Relaxed surfaces of HfPd2 (I4/mmm)

Miller indices refer to the conventional cell with roughly a = 3.4 Å, c = 8.7 Å. A slab's termination, or an adsorbate's site, needn't be the most stable one. Unless it was free, the lattice is the bulk crystal's, which may come from another functional.

A (001) slab (4 Hf and 8 Pd atoms), relaxed in r2SCAN:
12
Lattice="3.4046 0 0 0 3.4046 0 0 0 30.8805" pbc="T T F"
Pd 0 0 7.521
Hf 1.702 1.702 8.964
Pd 0 0 10.343
Pd 1.702 1.702 11.848
Hf 0 0 13.267
Pd 1.702 1.702 14.665
Pd 0 0 16.215
Hf 1.702 1.702 17.613
Pd 0 0 19.032
Pd 1.702 1.702 20.538
Hf 0 0 21.917
Pd 1.702 1.702 23.36

A (110) slab (7 Hf and 14 Pd atoms), relaxed in r2SCAN:
21
Lattice="4.8149 0 0 -2.4074 4.3565 0 0 0 29.4446" pbc="T T F"
Hf 0 0 7.58
Pd 2.407 1.389 7.586
Pd 0 2.967 7.586
Hf 2.407 0 9.924
Pd 0 1.392 9.88
Pd 2.407 2.964 9.88
Hf 0 0 12.316
Pd 2.407 1.409 12.311
Pd 0 2.948 12.311
Hf 2.407 0 14.722
Pd 0 1.406 14.722
Pd 2.407 2.951 14.722
Hf 0 0 17.128
Pd 2.407 1.409 17.134
Pd 0 2.948 17.134
Hf 2.407 0 19.521
Pd 0 1.392 19.565
Pd 2.407 2.964 19.565
Hf 0 0 21.864
Pd 2.407 1.389 21.858
Pd 0 2.967 21.858

A (112) slab (7 Hf and 14 Pd atoms), relaxed in r2SCAN:
21
Lattice="4.8149 0 0 0 4.9774 0 0 0 29.0022" pbc="T T F"
Pd 0 2.507 7.72
Hf 2.407 3.859 8.28
Pd 0 0.019 8.91
Pd 2.407 1.446 9.49
Hf 0 2.63 10.329
Pd 2.407 3.912 10.927
Pd 0 0.245 11.735
Hf 2.407 1.486 12.385
Pd 0 2.704 13.084
Pd 2.407 4.07 13.809
Hf 0 0.32 14.501
Pd 2.407 1.547 15.193
Pd 0 2.913 15.918
Hf 2.407 4.132 16.617
Pd 0 0.395 17.267
Pd 2.407 1.705 18.075
Hf 0 2.987 18.674
Pd 2.407 4.171 19.512
Pd 0 0.62 20.093
Hf 2.407 1.758 20.722
Pd 0 3.11 21.282

A (103) slab (7 Hf and 14 Pd atoms), relaxed in r2SCAN:
21
Lattice="3.4046 0 0 -1.7023 6.7127 0 0 0 28.3286" pbc="T T F"
Pd 0 3.692 7.501
Pd 1.702 6.06 7.595
Hf 1.702 1.608 7.694
Pd 0 1.21 9.729
Pd 1.702 3.496 9.755
Hf 0 5.675 9.76
Pd 1.702 5.303 11.905
Pd 1.702 0.882 11.982
Hf 0 3.089 11.968
Pd 1.702 2.682 14.136
Hf 0 0.474 14.164
Pd 0 4.98 14.193
Pd 1.702 0.067 16.347
Pd 0 2.359 16.423
Hf 1.702 4.572 16.36
Hf 1.702 1.987 18.569
Pd 0 4.166 18.573
Pd 1.702 6.451 18.599
Hf 0 6.053 20.635
Pd 0 1.601 20.734
Pd 1.702 3.97 20.828
